Relaxed surfaces of Cu2AlGaTe4 (Pmn21)

Miller indices refer to the conventional cell with roughly a = 8.5 Å, b = 7.4 Å, c = 7.0 Å. A slab's termination, or an adsorbate's site, needn't be the most stable one. Unless it was free, the lattice is the bulk crystal's, which may come from another functional.

A (010) slab (4 Al, 8 Cu, 4 Ga and 16 Te atoms), relaxed in r2SCAN:
32
Lattice="7.0162 0 0 0 8.462 0 0 0 26.6816" pbc="T T F"
Te 4.374 2.116 7.029
Te 4.374 6.346 7.029
Cu 6.724 2.126 7.849
Cu 6.724 6.336 7.849
Te 0.921 0 8.37
Ga 3.612 0 8.43
Te 0.95 4.231 8.382
Al 3.631 4.231 8.427
Al 0.048 0 10.855
Te 4.421 0 10.936
Ga 0.044 4.231 10.867
Te 4.411 4.231 10.936
Cu 3.522 2.115 12.066
Cu 3.522 6.347 12.066
Te 0.953 2.11 12.193
Te 0.953 6.352 12.193
Te 4.461 2.121 14.489
Te 4.461 6.341 14.489
Cu 0.014 2.116 14.616
Cu 0.014 6.346 14.616
Te 0.902 0 15.745
Te 0.913 4.231 15.746
Ga 3.552 0 15.814
Al 3.556 4.231 15.827
Al 0.123 0 18.255
Te 4.458 0 18.3
Ga 0.104 4.231 18.251
Te 4.43 4.231 18.312
Cu 3.216 2.105 18.833
Cu 3.216 6.357 18.833
Te 0.866 2.115 19.653
Te 0.866 6.347 19.653

A (110) slab (4 Al, 8 Cu, 4 Ga and 16 Te atoms), relaxed in r2SCAN:
32
Lattice="7.0162 0 0 0 11.2234 0 0 0 24.5429" pbc="T T F"
Te 0.94 10.503 7.131
Te 4.45 7.917 7.641
Ga 3.314 10.19 8.056
Cu 6.83 8.537 8.197
Te 0.765 3.356 8.341
Te 4.509 1.033 8.942
Al 0.186 0.962 9.032
Cu 3.083 3.105 9.15
Te 0.933 7.108 9.941
Al 3.586 7.205 10.043
Cu 0.069 4.702 10.398
Te 4.491 4.758 10.433
Cu 3.545 0.028 11.14
Te 0.974 0.104 11.424
Ga 0.063 8.84 11.726
Te 4.424 8.925 11.836
Te 0.915 3.952 12.707
Ga 3.571 4.037 12.817
Te 4.482 1.549 13.119
Cu 0.037 1.625 13.403
Te 0.983 8.119 14.11
Cu 3.577 8.175 14.145
Al 0.078 5.672 14.5
Te 4.441 5.769 14.602
Cu 6.591 9.771 15.393
Al 3.694 0.691 15.511
Te 1.001 0.62 15.601
Te 4.274 9.52 16.202
Cu 3.322 4.34 16.346
Ga 6.822 2.687 16.487
Te 0.941 4.96 16.902
Te 4.448 2.374 17.412
